Relaxed structures from a DFT study of SiBr4 adsorbed on bare Co(0001)

They can include metastable forms and reference structures, such as a clean host or a free molecule. Learned potentials proposed many of the starting structures, and made any amorphous part.

A slab (4 Br, 64 Co and 1 Si atoms, net moment 115.5 μB), relaxed in r2SCAN+rVV10 with the first 32 atoms held:
69
Lattice="9.8533 0 0 -4.9267 8.5332 0 0 0 27" pbc="T T F"
Co 0 1.422 5
Co 2.463 1.422 5
Co 4.927 1.422 5
Co 7.39 1.422 5
Co -1.232 3.555 5
Co 1.232 3.555 5
Co 3.695 3.555 5
Co 6.158 3.555 5
Co -2.463 5.689 5
Co 0 5.689 5
Co 2.463 5.689 5
Co 4.927 5.689 5
Co -3.695 7.822 5
Co -1.232 7.822 5
Co 1.232 7.822 5
Co 3.695 7.822 5
Co 1.232 0.711 7.001
Co 3.695 0.711 7.001
Co 6.158 0.711 7.001
Co 8.622 0.711 7.001
Co 0 2.844 7.001
Co 2.463 2.844 7.001
Co 4.927 2.844 7.001
Co 7.39 2.844 7.001
Co -1.232 4.978 7.001
Co 1.232 4.978 7.001
Co 3.695 4.978 7.001
Co 6.158 4.978 7.001
Co -2.463 7.111 7.001
Co 0 7.111 7.001
Co 2.463 7.111 7.001
Co 4.927 7.111 7.001
Co -0.033 1.441 9.068
Co 2.42 1.437 9.09
Co 4.88 1.443 9.063
Co 7.349 1.448 9.054
Co -1.275 3.578 9.052
Co 1.191 3.582 9.052
Co 3.653 3.58 9.052
Co 6.119 3.579 9.054
Co -2.505 5.721 9.067
Co -0.041 5.714 9.053
Co 2.421 5.713 9.059
Co 4.884 5.713 9.052
Co -1.282 7.85 9.09
Co 1.19 7.846 9.053
Co 3.653 7.845 9.053
Co -3.727 7.852 9.095
Co 3.684 0.744 11.028
Co 6.137 0.732 10.973
Co 8.571 0.731 10.972
Co -0.042 2.879 10.97
Co 2.431 2.886 10.973
Co 4.899 2.876 10.973
Co 7.355 2.865 10.993
Co -1.258 4.984 10.971
Co 1.199 4.999 10.982
Co 3.659 4.999 10.983
Co 6.116 4.984 10.973
Co -2.495 7.104 11.045
Co -0.016 7.122 10.974
Co 2.429 7.13 10.982
Co 4.875 7.12 10.973
Co 1.176 0.746 11.051
Br 0.659 1.063 13.794
Br -2.479 6.499 13.84
Br 4.24 1.067 13.941
Si 2.426 0.027 14.661
Br 2.332 0.006 16.855

A slab (4 Br, 64 Co and 1 Si atoms, net moment 115.4 μB), relaxed in r2SCAN+rVV10 with the first 32 atoms held:
69
Lattice="9.8533 0 0 -4.9267 8.5332 0 0 0 27" pbc="T T F"
Co 0 1.422 5
Co 2.463 1.422 5
Co 4.927 1.422 5
Co 7.39 1.422 5
Co -1.232 3.555 5
Co 1.232 3.555 5
Co 3.695 3.555 5
Co 6.158 3.555 5
Co -2.463 5.689 5
Co 0 5.689 5
Co 2.463 5.689 5
Co 4.927 5.689 5
Co -3.695 7.822 5
Co -1.232 7.822 5
Co 1.232 7.822 5
Co 3.695 7.822 5
Co 1.232 0.711 7.001
Co 3.695 0.711 7.001
Co 6.158 0.711 7.001
Co 8.622 0.711 7.001
Co 0 2.844 7.001
Co 2.463 2.844 7.001
Co 4.927 2.844 7.001
Co 7.39 2.844 7.001
Co -1.232 4.978 7.001
Co 1.232 4.978 7.001
Co 3.695 4.978 7.001
Co 6.158 4.978 7.001
Co -2.463 7.111 7.001
Co 0 7.111 7.001
Co 2.463 7.111 7.001
Co 4.927 7.111 7.001
Co -0.036 1.44 9.07
Co 2.416 1.437 9.065
Co 4.887 1.448 9.061
Co 7.349 1.446 9.058
Co -1.277 3.579 9.053
Co 1.188 3.588 9.064
Co 3.66 3.581 9.051
Co 6.116 3.579 9.067
Co -2.505 5.714 9.056
Co -0.034 5.709 9.075
Co 2.414 5.71 9.073
Co 4.888 5.716 9.054
Co -1.271 7.842 9.056
Co 1.191 7.847 9.06
Co 3.652 7.843 9.056
Co -3.736 7.853 9.078
Co 2.442 2.865 10.947
Co 1.199 0.739 11.045
Co 3.673 0.722 10.974
Co 6.127 0.727 10.986
Co 8.575 0.727 10.98
Co -0.05 2.862 10.966
Co 4.892 2.865 10.997
Co 7.353 2.864 10.986
Co -1.278 5 10.981
Co 1.198 4.989 11.044
Co 3.67 5.006 10.973
Co 6.126 5.003 10.989
Co -2.495 7.125 10.988
Co -0.035 7.133 10.985
Co 2.431 7.136 10.987
Co 4.889 7.128 10.986
Br 1.073 1.01 13.978
Br 0.992 4.637 13.979
Br 4.136 2.891 14.266
Si 2.006 2.845 14.808
Br 1.772 2.837 16.989

A slab (4 Br, 64 Co and 1 Si atoms, net moment 115.2 μB), relaxed in r2SCAN+rVV10 with the first 32 atoms held:
69
Lattice="9.8533 0 0 -4.9267 8.5332 0 0 0 27" pbc="T T F"
Co 0 1.422 5
Co 2.463 1.422 5
Co 4.927 1.422 5
Co 7.39 1.422 5
Co -1.232 3.555 5
Co 1.232 3.555 5
Co 3.695 3.555 5
Co 6.158 3.555 5
Co -2.463 5.689 5
Co 0 5.689 5
Co 2.463 5.689 5
Co 4.927 5.689 5
Co -3.695 7.822 5
Co -1.232 7.822 5
Co 1.232 7.822 5
Co 3.695 7.822 5
Co 1.232 0.711 7.001
Co 3.695 0.711 7.001
Co 6.158 0.711 7.001
Co 8.622 0.711 7.001
Co 0 2.844 7.001
Co 2.463 2.844 7.001
Co 4.927 2.844 7.001
Co 7.39 2.844 7.001
Co -1.232 4.978 7.001
Co 1.232 4.978 7.001
Co 3.695 4.978 7.001
Co 6.158 4.978 7.001
Co -2.463 7.111 7.001
Co 0 7.111 7.001
Co 2.463 7.111 7.001
Co 4.927 7.111 7.001
Co 6.126 3.572 9.041
Co 4.886 5.704 9.047
Co -1.268 7.843 9.048
Co 1.217 7.849 9.031
Co -3.738 7.851 9.006
Co 2.447 1.448 9.064
Co 4.896 1.418 9.067
Co -0.038 1.464 9.056
Co 7.356 1.459 9.097
Co -1.26 3.588 9.121
Co 1.206 3.566 9.091
Co 3.66 3.574 9.07
Co -2.47 5.696 9.06
Co -0.029 5.677 9.059
Co 2.433 5.715 9.079
Co 3.666 7.859 9.061
Co 1.207 0.732 10.941
Co 4.92 2.818 10.948
Co 6.119 5.006 10.947
Co 0.036 7.126 10.92
Co 4.907 7.112 10.947
Co 6.137 0.718 11.05
Co 8.614 0.719 11.017
Co -0.031 2.841 11.041
Co 2.446 2.831 11.039
Co 7.327 2.901 11.025
Co 1.232 5.006 11.032
Co 3.686 4.982 11.023
Co 2.445 7.147 10.997
Co -2.593 7.16 10.962
Co 3.661 0.685 11.059
Co -1.252 5.11 11.185
Si -1.265 7.103 12.664
Br -1.281 3.48 13.076
Br 2.51 4.255 13.053
Br 2.533 8.48 13.059
Br -1.144 7.201 14.86

A slab (4 Br, 64 Co and 1 Si atoms, net moment 115.7 μB), relaxed in r2SCAN+rVV10 with the first 32 atoms held:
69
Lattice="9.8533 0 0 -4.9267 8.5332 0 0 0 27" pbc="T T F"
Co 0 1.422 5
Co 2.463 1.422 5
Co 4.927 1.422 5
Co 7.39 1.422 5
Co -1.232 3.555 5
Co 1.232 3.555 5
Co 3.695 3.555 5
Co 6.158 3.555 5
Co -2.463 5.689 5
Co 0 5.689 5
Co 2.463 5.689 5
Co 4.927 5.689 5
Co -3.695 7.822 5
Co -1.232 7.822 5
Co 1.232 7.822 5
Co 3.695 7.822 5
Co 1.232 0.711 7.001
Co 3.695 0.711 7.001
Co 6.158 0.711 7.001
Co 8.622 0.711 7.001
Co 0 2.844 7.001
Co 2.463 2.844 7.001
Co 4.927 2.844 7.001
Co 7.39 2.844 7.001
Co -1.232 4.978 7.001
Co 1.232 4.978 7.001
Co 3.695 4.978 7.001
Co 6.158 4.978 7.001
Co -2.463 7.111 7.001
Co 0 7.111 7.001
Co 2.463 7.111 7.001
Co 4.927 7.111 7.001
Co 6.122 3.554 9.023
Co -2.486 5.7 9.045
Co 2.432 5.702 9.04
Co -1.247 7.86 9.014
Co -0.029 1.442 9.085
Co 2.442 1.432 9.095
Co 4.915 1.436 9.083
Co 7.379 1.427 9.06
Co -1.251 3.58 9.066
Co 1.206 3.564 9.066
Co 3.672 3.558 9.063
Co -0.043 5.703 9.054
Co 4.9 5.732 9.056
Co -3.754 7.845 9.068
Co 1.22 7.831 9.067
Co 3.679 7.825 9.123
Co 7.38 2.871 10.942
Co 1.192 5.021 10.949
Co 3.675 4.979 10.94
Co -0.029 7.1 10.948
Co -2.43 7.194 10.929
Co 1.23 0.74 11.044
Co 3.684 0.692 11.035
Co 6.165 0.71 11.012
Co 8.586 0.73 11.028
Co -0.049 2.873 11.03
Co 2.423 2.889 11.022
Co 4.901 2.882 11.044
Co 6.114 4.908 10.953
Co 2.424 7.085 11.033
Co -1.303 5.011 11.08
Co 5.004 7.069 11.2
Si -3.096 6.086 12.668
Br 4.957 1.414 13.044
Br 1.178 2.243 13.056
Br 3.524 7.867 13.072
Br -3.01 6.098 14.87

A slab (4 Br, 64 Co and 1 Si atoms, net moment 115.7 μB), relaxed in r2SCAN+rVV10 with the first 32 atoms held:
69
Lattice="9.8533 0 0 -4.9267 8.5332 0 0 0 27" pbc="T T F"
Co 0 1.422 5
Co 2.463 1.422 5
Co 4.927 1.422 5
Co 7.39 1.422 5
Co -1.232 3.555 5
Co 1.232 3.555 5
Co 3.695 3.555 5
Co 6.158 3.555 5
Co -2.463 5.689 5
Co 0 5.689 5
Co 2.463 5.689 5
Co 4.927 5.689 5
Co -3.695 7.822 5
Co -1.232 7.822 5
Co 1.232 7.822 5
Co 3.695 7.822 5
Co 1.232 0.711 7.001
Co 3.695 0.711 7.001
Co 6.158 0.711 7.001
Co 8.622 0.711 7.001
Co 0 2.844 7.001
Co 2.463 2.844 7.001
Co 4.927 2.844 7.001
Co 7.39 2.844 7.001
Co -1.232 4.978 7.001
Co 1.232 4.978 7.001
Co 3.695 4.978 7.001
Co 6.158 4.978 7.001
Co -2.463 7.111 7.001
Co 0 7.111 7.001
Co 2.463 7.111 7.001
Co 4.927 7.111 7.001
Co -2.501 5.724 9.044
Co -0.037 5.705 9.042
Co 2.426 5.713 9.032
Co 4.893 5.712 9.041
Co 1.188 7.857 9.047
Co -0.036 1.435 9.054
Co 2.425 1.443 9.093
Co 4.892 1.439 9.089
Co 7.355 1.451 9.096
Co -1.274 3.572 9.068
Co 1.211 3.578 9.053
Co 3.664 3.565 9.073
Co 6.128 3.558 9.077
Co -3.727 7.839 9.082
Co 3.666 7.848 9.06
Co -1.277 7.854 9.072
Co 3.666 5.02 10.949
Co 6.137 4.978 10.946
Co 2.43 7.107 10.949
Co 1.169 0.748 11.02
Co 3.682 0.734 11.027
Co 6.122 0.676 11.025
Co 8.61 0.721 11.011
Co -0.004 2.85 10.982
Co 4.886 2.893 11.026
Co -1.296 5.016 11
Co 1.241 5.02 11.004
Co -2.456 7.106 11.047
Co -0.032 7.107 10.973
Co 4.867 7.096 11.017
Co 2.407 2.867 11.09
Co 7.38 2.902 11.126
Si -0.02 4.333 12.681
Br -3.769 7.795 13.028
Br 7.359 1.255 13.063
Br 3.699 2.168 13.069
Br -0.035 4.201 14.879

A slab (4 Br, 64 Co and 1 Si atoms, net moment 103 μB), relaxed in rev-vdW-DF2 with the first 32 atoms held:
69
Lattice="9.8918 0 0 -4.9459 8.5665 0 0 0 27.1053" pbc="T T F"
Co 0 1.428 5.019
Co 2.473 1.428 5.019
Co 4.946 1.428 5.019
Co 7.419 1.428 5.019
Co -1.237 3.569 5.019
Co 1.237 3.569 5.019
Co 3.709 3.569 5.019
Co 6.182 3.569 5.019
Co -2.473 5.711 5.019
Co 0 5.711 5.019
Co 2.473 5.711 5.019
Co 4.946 5.711 5.019
Co -3.709 7.853 5.019
Co -1.237 7.853 5.019
Co 1.237 7.853 5.019
Co 3.709 7.853 5.019
Co 1.237 0.714 7.028
Co 3.709 0.714 7.028
Co 6.182 0.714 7.028
Co 8.656 0.714 7.028
Co 0 2.855 7.028
Co 2.473 2.855 7.028
Co 4.946 2.855 7.028
Co 7.419 2.855 7.028
Co -1.237 4.997 7.028
Co 1.237 4.997 7.028
Co 3.709 4.997 7.028
Co 6.182 4.997 7.028
Co -2.473 7.139 7.028
Co 0 7.139 7.028
Co 2.473 7.139 7.028
Co 4.946 7.139 7.028
Co 4.971 1.437 9.04
Co -2.455 5.689 9.033
Co 4.951 5.712 9.049
Co 0.01 1.423 9.095
Co 2.457 1.423 9.05
Co 7.433 1.418 9.084
Co -1.228 3.564 9.075
Co 1.235 3.576 9.06
Co 3.718 3.563 9.053
Co 6.19 3.559 9.07
Co 0.005 5.714 9.095
Co 2.471 5.707 9.052
Co -1.221 7.841 9.063
Co -3.711 7.868 9.059
Co 1.224 7.854 9.088
Co 3.705 7.853 9.059
Co 3.744 0.761 10.942
Co 6.187 0.714 11.04
Co 8.669 0.675 11.035
Co 0.016 2.848 11.019
Co 2.494 2.859 10.973
Co 4.927 2.881 11.037
Co 7.418 2.873 11.022
Co -1.248 4.996 11.037
Co 1.28 4.989 11.025
Co 3.715 5.006 10.981
Co 6.176 5.006 10.981
Co -2.528 7.067 10.968
Co 2.479 7.144 10.985
Co 4.944 7.114 10.991
Co -0.034 7.17 11.126
Co 1.296 0.684 11.163
Si -2.04 8.319 12.673
Br -0.08 1.483 13.076
Br 6.137 2.214 13.052
Br 0.128 5.537 13.067
Br -1.935 8.382 14.897

A slab (4 Br, 64 Co and 1 Si atoms, net moment 105.9 μB), relaxed in vdW-DF2 with the first 32 atoms held:
69
Lattice="10.2031 0 0 -5.1016 8.8362 0 0 0 27.9585" pbc="T T F"
Co 0 1.472 5.178
Co 2.55 1.472 5.178
Co 5.102 1.472 5.178
Co 7.652 1.472 5.178
Co -1.276 3.681 5.178
Co 1.276 3.681 5.178
Co 3.826 3.681 5.178
Co 6.377 3.681 5.178
Co -2.55 5.891 5.178
Co 0 5.891 5.178
Co 2.55 5.891 5.178
Co 5.102 5.891 5.178
Co -3.826 8.1 5.178
Co -1.276 8.1 5.178
Co 1.276 8.1 5.178
Co 3.826 8.1 5.178
Co 1.276 0.736 7.249
Co 3.826 0.736 7.249
Co 6.377 0.736 7.249
Co 8.928 0.736 7.249
Co 0 2.945 7.249
Co 2.55 2.945 7.249
Co 5.102 2.945 7.249
Co 7.652 2.945 7.249
Co -1.276 5.155 7.249
Co 1.276 5.155 7.249
Co 3.826 5.155 7.249
Co 6.377 5.155 7.249
Co -2.55 7.363 7.249
Co 0 7.363 7.249
Co 2.55 7.363 7.249
Co 5.102 7.363 7.249
Co 0.014 1.465 9.359
Co 2.564 1.463 9.363
Co 5.115 1.464 9.359
Co 7.666 1.466 9.36
Co -1.262 3.673 9.359
Co 1.289 3.675 9.358
Co 3.84 3.674 9.357
Co 6.391 3.673 9.359
Co -2.537 5.883 9.358
Co 0.014 5.883 9.357
Co 2.564 5.883 9.359
Co 5.115 5.883 9.357
Co -3.811 8.093 9.363
Co -1.263 8.093 9.363
Co 1.289 8.092 9.357
Co 3.839 8.092 9.358
Co 1.28 0.734 11.365
Co 3.843 0.734 11.364
Co 6.392 0.731 11.357
Co 8.934 0.731 11.358
Co 0.008 2.943 11.358
Co 2.561 2.946 11.355
Co 5.115 2.943 11.357
Co 7.663 2.939 11.364
Co -1.263 5.144 11.357
Co 1.286 5.148 11.362
Co 3.837 5.148 11.361
Co 6.386 5.144 11.357
Co -2.54 7.35 11.364
Co 0.016 7.354 11.355
Co 2.561 7.357 11.362
Co 5.106 7.354 11.355
Br -2.538 6.688 14.95
Br 0.729 1.034 14.951
Br 4.402 1.032 14.952
Si -2.536 8.808 15.725
Br -2.537 8.806 17.972

The free adsorbate (4 Br and 1 Si atoms), relaxed in rev-vdW-DF2:
5
pbc="F F F"
Si 0 0 0
Br -1.543 -0.968 -1.252
Br 1.926 0.014 -1.084
Br -0.61 2.077 0.446
Br 0.227 -1.123 1.89

The free adsorbate (4 Br and 1 Si atoms), relaxed in vdW-DF2:
5
pbc="F F F"
Si 0 -0.001 0.002
Br -1.568 -0.983 -1.273
Br 1.956 0.016 -1.103
Br -0.619 2.112 0.452
Br 0.231 -1.143 1.923

A slab (4 Br, 64 Co and 1 Si atoms, net moment 102.7 μB), relaxed in rev-vdW-DF2 with the first 32 atoms held:
69
Lattice="9.8918 0 0 -4.9459 8.5665 0 0 0 27.1053" pbc="T T F"
Co 0 1.428 5.019
Co 2.473 1.428 5.019
Co 4.946 1.428 5.019
Co 7.419 1.428 5.019
Co -1.237 3.569 5.019
Co 1.237 3.569 5.019
Co 3.709 3.569 5.019
Co 6.182 3.569 5.019
Co -2.473 5.711 5.019
Co 0 5.711 5.019
Co 2.473 5.711 5.019
Co 4.946 5.711 5.019
Co -3.709 7.853 5.019
Co -1.237 7.853 5.019
Co 1.237 7.853 5.019
Co 3.709 7.853 5.019
Co 1.237 0.714 7.028
Co 3.709 0.714 7.028
Co 6.182 0.714 7.028
Co 8.656 0.714 7.028
Co 0 2.855 7.028
Co 2.473 2.855 7.028
Co 4.946 2.855 7.028
Co 7.419 2.855 7.028
Co -1.237 4.997 7.028
Co 1.237 4.997 7.028
Co 3.709 4.997 7.028
Co 6.182 4.997 7.028
Co -2.473 7.139 7.028
Co 0 7.139 7.028
Co 2.473 7.139 7.028
Co 4.946 7.139 7.028
Co -1.235 3.561 9.047
Co 6.181 3.561 9.043
Co 0.001 5.718 9.044
Co -1.228 7.859 9.042
Co -0.002 1.426 9.083
Co 2.477 1.421 9.087
Co 4.952 1.429 9.077
Co 7.424 1.423 9.071
Co 1.237 3.561 9.07
Co 3.715 3.563 9.068
Co -2.47 5.707 9.058
Co 2.475 5.715 9.054
Co 4.947 5.727 9.051
Co 3.712 7.849 9.094
Co -3.723 7.856 9.06
Co 1.245 7.852 9.076
Co 1.255 0.71 11.036
Co 3.717 0.686 11.033
Co 6.189 0.711 11.022
Co 8.639 0.719 11.033
Co -0.023 2.869 11.037
Co 2.47 2.887 11.027
Co 4.952 2.88 11.043
Co 7.429 2.88 10.989
Co -1.197 4.981 11.002
Co 1.23 5.013 10.978
Co 3.712 4.988 10.977
Co 6.144 4.97 10.989
Co -0.015 7.114 10.998
Co 2.446 7.106 11.039
Co -2.466 7.186 10.982
Co 4.979 7.115 11.08
Si -2.484 5.727 12.653
Br 1.216 2.2 13.043
Br 5.011 1.423 13.055
Br 3.625 7.82 13.055
Br -2.528 5.782 14.879

A slab (4 Br, 64 Co and 1 Si atoms, net moment 104.9 μB), relaxed in vdW-DF2 with the first 32 atoms held:
69
Lattice="10.2031 0 0 -5.1016 8.8362 0 0 0 27.9585" pbc="T T F"
Co 0 1.472 5.178
Co 2.55 1.472 5.178
Co 5.102 1.472 5.178
Co 7.652 1.472 5.178
Co -1.276 3.681 5.178
Co 1.276 3.681 5.178
Co 3.826 3.681 5.178
Co 6.377 3.681 5.178
Co -2.55 5.891 5.178
Co 0 5.891 5.178
Co 2.55 5.891 5.178
Co 5.102 5.891 5.178
Co -3.826 8.1 5.178
Co -1.276 8.1 5.178
Co 1.276 8.1 5.178
Co 3.826 8.1 5.178
Co 1.276 0.736 7.249
Co 3.826 0.736 7.249
Co 6.377 0.736 7.249
Co 8.928 0.736 7.249
Co 0 2.945 7.249
Co 2.55 2.945 7.249
Co 5.102 2.945 7.249
Co 7.652 2.945 7.249
Co -1.276 5.155 7.249
Co 1.276 5.155 7.249
Co 3.826 5.155 7.249
Co 6.377 5.155 7.249
Co -2.55 7.363 7.249
Co 0 7.363 7.249
Co 2.55 7.363 7.249
Co 5.102 7.363 7.249
Co -1.268 3.673 9.332
Co 6.377 3.674 9.329
Co 0 5.896 9.324
Co 2.556 5.897 9.334
Co 5.11 5.908 9.339
Co -1.267 8.107 9.327
Co -0.001 1.469 9.377
Co 2.559 1.464 9.385
Co 5.112 1.473 9.367
Co 7.661 1.464 9.36
Co 1.278 3.669 9.361
Co 3.834 3.669 9.359
Co -2.545 5.885 9.356
Co -3.839 8.101 9.352
Co 1.29 8.101 9.369
Co 3.83 8.094 9.389
Co 7.672 2.967 11.314
Co 3.831 5.139 11.307
Co 1.272 5.177 11.308
Co -0.008 7.333 11.324
Co -2.54 7.415 11.346
Co 1.3 0.733 11.384
Co 3.838 0.695 11.379
Co 6.385 0.737 11.371
Co 8.907 0.742 11.378
Co -0.025 2.96 11.395
Co 2.545 2.983 11.38
Co 5.112 2.979 11.397
Co -1.226 5.135 11.369
Co 6.336 5.122 11.354
Co 2.519 7.322 11.394
Co 5.138 7.339 11.421
Si -2.555 5.904 13.035
Br 5.187 1.472 13.524
Br 1.249 2.281 13.515
Br 3.739 8.036 13.523
Br -2.613 5.962 15.3
